Relaxed structures: F-43m BeS(110) on Pnnm RuAs2(001)

6 cells of BeS(110) on 3 of RuAs2(001), with [1-1-2] along [010]; the film is strained by +3.9% and −3.4% in the plane and −0.1% along its normal. The learned potential PET-MAD placed the film on the substrate, for up to three pairs of terminations. DFT then relaxed up to 6 Å on each side of the interface, with the rest of the substrate held and the rest of the film rigid, and the same atoms of each slab alone.

The interface (90 As, 66 Be, 45 Ru and 66 S atoms), relaxed in r2SCAN+rVV10:
267
Lattice="0 6.1928 0 -16.2823 0 0 0 0 53.76" pbc="T T F"
As -15.393 2.238 6.837
As -9.965 2.238 6.837
As -4.538 2.238 6.837
As -11.734 3.947 6.842
As -6.307 3.947 6.842
As -0.879 3.947 6.842
Ru -10.855 6.192 6.953
Ru -5.428 6.192 6.953
Ru -0.001 6.192 6.953
As -12.637 0.828 8.254
As -7.21 0.828 8.254
As -1.783 0.828 8.254
Ru -13.566 3.097 8.301
Ru -8.139 3.097 8.301
Ru -2.711 3.097 8.301
As -14.491 5.37 8.25
As -9.063 5.37 8.25
As -3.636 5.37 8.25
Ru -16.28 0 9.797
Ru -10.853 0 9.797
Ru -5.425 0 9.797
As -15.36 2.262 9.776
As -9.932 2.262 9.776
As -4.505 2.262 9.776
As -11.773 3.929 9.779
As -6.345 3.929 9.779
As -0.918 3.929 9.779
As -12.637 0.828 11.267
As -7.209 0.828 11.267
As -1.782 0.828 11.267
Ru -13.568 3.097 11.264
Ru -8.141 3.097 11.264
Ru -2.713 3.097 11.264
As -14.495 5.369 11.267
As -9.067 5.369 11.267
As -3.64 5.369 11.267
Ru -10.855 0 12.764
Ru -5.427 0 12.764
Ru 0 0 12.764
As -15.357 2.269 12.764
As -9.93 2.269 12.764
As -4.502 2.269 12.764
As -11.78 3.923 12.764
As -6.353 3.923 12.764
As -0.925 3.923 12.764
As -12.643 0.827 14.26
As -7.216 0.827 14.26
As -1.789 0.827 14.26
Ru -13.569 3.096 14.26
Ru -8.141 3.096 14.26
Ru -2.714 3.096 14.26
As -14.494 5.366 14.26
As -9.066 5.366 14.26
As -3.639 5.366 14.26
Ru -10.855 0 15.756
Ru -5.427 0 15.756
Ru 0 0 15.756
As -15.357 2.269 15.756
As -9.93 2.269 15.756
As -4.502 2.269 15.756
As -11.78 3.923 15.756
As -6.353 3.923 15.756
As -0.925 3.923 15.756
As -12.643 0.827 17.252
As -7.216 0.827 17.252
As -1.789 0.827 17.252
Ru -13.569 3.096 17.252
Ru -8.141 3.096 17.252
Ru -2.714 3.096 17.252
As -14.494 5.366 17.252
As -9.066 5.366 17.252
As -3.639 5.366 17.252
Ru -10.855 0 18.747
Ru -5.427 0 18.747
Ru 0 0 18.747
As -15.357 2.269 18.747
As -9.93 2.269 18.747
As -4.502 2.269 18.747
As -11.78 3.923 18.747
As -6.353 3.923 18.747
As -0.925 3.923 18.747
As -12.643 0.827 20.243
As -7.216 0.827 20.243
As -1.789 0.827 20.243
Ru -13.569 3.096 20.243
Ru -8.141 3.096 20.243
Ru -2.714 3.096 20.243
As -14.494 5.366 20.243
As -9.066 5.366 20.243
As -3.639 5.366 20.243
Ru -10.855 0 21.739
Ru -5.427 0 21.739
Ru 0 0 21.739
As -15.357 2.269 21.739
As -9.93 2.269 21.739
As -4.502 2.269 21.739
As -11.78 3.923 21.739
As -6.353 3.923 21.739
As -0.925 3.923 21.739
As -12.66 0.826 23.232
As -7.209 0.832 23.24
Ru -13.58 3.102 23.238
Ru -8.128 3.106 23.207
Ru -2.709 3.084 23.231
As -9.061 5.378 23.221
As -3.635 5.363 23.25
As -1.768 0.819 23.264
As -14.505 5.368 23.272
Ru -10.851 0.034 24.675
As -15.339 2.263 24.741
As -9.946 2.294 24.681
As -4.511 2.252 24.701
As -6.343 3.92 24.681
As -11.779 3.954 24.691
Ru -5.439 6.183 24.734
As -0.926 3.896 24.767
Ru -16.275 6.179 24.75
Ru -8.167 3.115 26.106
Ru -2.743 3.043 26.192
Ru -13.541 3.127 26.206
As -9.072 5.4 26.192
As -7.175 0.826 26.329
As -1.778 0.792 26.279
As -12.583 0.867 26.261
As -3.643 5.316 26.26
As -14.502 5.372 26.42
Ru -10.716 0.197 27.59
As -6.395 3.751 27.568
As -11.745 4.144 27.595
As -4.428 2.123 27.688
As -15.344 2.221 27.661
Ru -5.37 6.054 27.738
Ru -0.048 6.16 27.725
As -9.899 2.557 27.777
As -0.984 3.89 27.806
S -1.559 0.803 29.612
Be -3.661 0.779 29.697
Be -14.815 4.989 29.656
S -4.327 5.028 29.71
S -9.801 0.526 29.799
Be -1.02 2.813 29.828
S -12.689 4.817 29.814
Be -9.154 2.612 29.851
S -15.238 2.936 29.92
S -7.116 2.918 29.851
Be -6.342 4.841 29.963
Be -11.765 0.399 30.162
S -4.35 1.833 31.417
Be -1.061 5.978 31.398
S -12.544 1.735 31.483
Be -14.609 1.755 31.501
Be -6.41 1.8 31.471
S -9.863 3.747 31.478
Be -11.924 3.772 31.487
Be -3.741 3.867 31.467
S -1.701 3.916 31.462
Be -9.183 5.741 31.517
S -15.281 5.96 31.464
S -7.119 5.967 31.482
Be -11.89 0.708 33.218
S -9.828 0.71 33.185
Be -3.742 0.77 33.16
S -1.686 0.779 33.166
S -15.261 2.833 33.191
Be -9.181 2.763 33.196
S -7.106 2.826 33.185
Be -1.054 2.83 33.165
Be -14.628 4.882 33.165
S -12.555 4.864 33.182
Be -6.463 4.881 33.188
S -4.402 4.906 33.172
Be -14.614 1.774 34.894
S -12.544 1.787 34.894
Be -6.473 1.774 34.894
S -4.403 1.787 34.894
Be -11.9 3.839 34.894
Be -3.759 3.839 34.894
S -9.831 3.851 34.894
S -1.69 3.851 34.894
S -15.258 5.915 34.894
Be -9.187 5.903 34.894
S -7.117 5.915 34.894
Be -1.046 5.903 34.894
Be -11.9 0.742 36.612
Be -3.759 0.742 36.612
S -9.831 0.755 36.612
S -1.69 0.755 36.612
S -15.258 2.819 36.612
Be -9.187 2.806 36.612
S -7.117 2.819 36.612
Be -1.046 2.806 36.612
Be -14.614 4.871 36.612
S -12.544 4.883 36.612
Be -6.473 4.871 36.612
S -4.403 4.883 36.612
Be -14.614 1.774 38.33
S -12.544 1.787 38.331
Be -6.473 1.774 38.33
S -4.403 1.787 38.331
Be -11.9 3.839 38.33
Be -3.759 3.839 38.33
S -9.831 3.851 38.331
S -1.69 3.851 38.331
S -15.258 5.915 38.331
Be -9.187 5.903 38.33
S -7.117 5.915 38.331
Be -1.046 5.903 38.33
Be -11.9 0.742 40.049
Be -3.759 0.742 40.049
S -9.831 0.755 40.049
S -1.69 0.755 40.049
S -15.258 2.819 40.049
Be -9.187 2.806 40.049
S -7.117 2.819 40.049
Be -1.046 2.806 40.049
Be -14.614 4.871 40.049
S -12.544 4.883 40.049
Be -6.473 4.871 40.049
S -4.403 4.883 40.049
Be -14.614 1.774 41.767
S -12.544 1.787 41.767
Be -6.473 1.774 41.767
S -4.403 1.787 41.767
Be -11.9 3.839 41.767
Be -3.759 3.839 41.767
S -9.831 3.851 41.767
S -1.69 3.851 41.767
S -15.258 5.915 41.767
Be -9.187 5.903 41.767
S -7.117 5.915 41.767
Be -1.046 5.903 41.767
Be -11.899 0.736 43.457
S -9.829 0.748 43.486
Be -3.758 0.736 43.457
S -1.687 0.748 43.486
S -15.256 2.812 43.486
Be -9.185 2.8 43.457
S -7.115 2.812 43.486
Be -1.044 2.8 43.457
Be -14.613 4.864 43.457
S -12.542 4.876 43.486
Be -6.472 4.864 43.457
S -4.401 4.876 43.486
Be -14.613 1.776 45.238
S -12.547 1.787 45.184
Be -6.471 1.776 45.238
S -4.406 1.787 45.184
Be -11.899 3.84 45.238
Be -3.758 3.84 45.238
S -9.833 3.851 45.184
S -1.692 3.851 45.184
S -15.261 5.916 45.184
Be -9.185 5.905 45.238
S -7.12 5.916 45.184
Be -1.044 5.905 45.238
Be -11.71 0.452 46.486
Be -3.568 0.452 46.486
Be -8.996 2.516 46.486
Be -0.855 2.516 46.486
Be -14.423 4.58 46.486
Be -6.282 4.58 46.486
S -9.79 0.718 46.981
S -1.648 0.718 46.981
S -15.217 2.782 46.981
S -7.076 2.782 46.981
S -12.503 4.847 46.981
S -4.362 4.847 46.981

The strained slab of F-43m BeS(110) alone (66 Be and 66 S atoms), relaxed in r2SCAN+rVV10:
132
Lattice="0 6.1928 0 -16.2823 0 0 0 0 30.72" pbc="T T F"
S -9.753 0.725 6.7
S -1.612 0.725 6.701
S -15.18 2.79 6.7
S -7.04 2.789 6.7
S -12.466 4.854 6.7
S -4.326 4.854 6.701
Be -11.68 0.469 7.171
Be -3.539 0.469 7.172
Be -8.967 2.533 7.171
Be -0.825 2.533 7.172
Be -14.393 4.597 7.172
Be -6.253 4.597 7.172
Be -14.569 1.779 8.434
Be -6.428 1.779 8.434
Be -11.855 3.843 8.434
Be -3.714 3.843 8.434
Be -9.141 5.907 8.434
Be -1 5.907 8.435
S -12.504 1.79 8.496
S -4.363 1.79 8.496
S -9.79 3.854 8.496
S -1.649 3.854 8.496
S -15.217 5.918 8.496
S -7.076 5.918 8.496
Be -11.857 0.738 10.225
S -9.786 0.746 10.202
Be -3.716 0.738 10.225
S -1.645 0.746 10.202
S -15.213 2.81 10.202
Be -9.143 2.802 10.225
S -7.072 2.81 10.202
Be -1.001 2.802 10.225
Be -14.57 4.866 10.225
S -12.499 4.874 10.201
Be -6.429 4.866 10.225
S -4.359 4.874 10.202
Be -14.572 1.776 11.921
S -12.502 1.788 11.921
Be -6.431 1.776 11.921
S -4.361 1.788 11.921
Be -11.858 3.84 11.921
Be -3.717 3.84 11.921
S -9.789 3.852 11.921
S -1.648 3.852 11.921
S -15.216 5.917 11.921
Be -9.145 5.904 11.921
S -7.075 5.917 11.921
Be -1.004 5.904 11.921
Be -11.858 0.744 13.64
Be -3.717 0.744 13.64
S -9.789 0.756 13.64
S -1.648 0.756 13.64
S -15.216 2.82 13.64
Be -9.145 2.808 13.64
S -7.075 2.82 13.64
Be -1.004 2.808 13.64
Be -14.572 4.872 13.64
S -12.502 4.884 13.64
Be -6.431 4.872 13.64
S -4.361 4.884 13.64
Be -14.572 1.776 15.358
S -12.502 1.788 15.358
Be -6.431 1.776 15.358
S -4.361 1.788 15.358
Be -11.858 3.84 15.358
Be -3.717 3.84 15.358
S -9.789 3.852 15.358
S -1.648 3.852 15.358
S -15.216 5.917 15.358
Be -9.145 5.904 15.358
S -7.075 5.917 15.358
Be -1.004 5.904 15.358
Be -11.858 0.744 17.077
Be -3.717 0.744 17.077
S -9.789 0.756 17.077
S -1.648 0.756 17.077
S -15.216 2.82 17.077
Be -9.145 2.808 17.077
S -7.075 2.82 17.077
Be -1.004 2.808 17.077
Be -14.572 4.872 17.077
S -12.502 4.884 17.077
Be -6.431 4.872 17.077
S -4.361 4.884 17.077
Be -14.572 1.776 18.795
S -12.502 1.788 18.795
Be -6.431 1.776 18.795
S -4.361 1.788 18.795
Be -11.858 3.84 18.795
Be -3.717 3.84 18.795
S -9.789 3.852 18.795
S -1.648 3.852 18.795
S -15.216 5.917 18.795
Be -9.145 5.904 18.795
S -7.075 5.917 18.795
Be -1.004 5.904 18.795
Be -11.857 0.737 20.485
S -9.786 0.749 20.514
Be -3.716 0.737 20.485
S -1.645 0.749 20.514
S -15.214 2.813 20.514
Be -9.143 2.802 20.485
S -7.073 2.813 20.514
Be -1.002 2.802 20.485
Be -14.571 4.866 20.485
S -12.5 4.878 20.514
Be -6.43 4.866 20.485
S -4.359 4.878 20.514
S -12.505 1.789 22.212
S -4.364 1.789 22.212
S -9.791 3.853 22.212
S -1.65 3.853 22.212
S -15.219 5.917 22.212
S -7.078 5.917 22.212
Be -14.57 1.777 22.266
Be -6.429 1.777 22.266
Be -11.857 3.842 22.266
Be -3.716 3.842 22.266
Be -9.143 5.906 22.266
Be -1.002 5.906 22.266
Be -11.667 0.453 23.514
Be -3.526 0.453 23.514
Be -8.954 2.517 23.514
Be -0.812 2.517 23.514
Be -14.381 4.582 23.514
Be -6.24 4.582 23.514
S -9.748 0.719 24.009
S -1.606 0.719 24.009
S -15.175 2.784 24.009
S -7.034 2.784 24.009
S -12.461 4.848 24.009
S -4.32 4.848 24.009
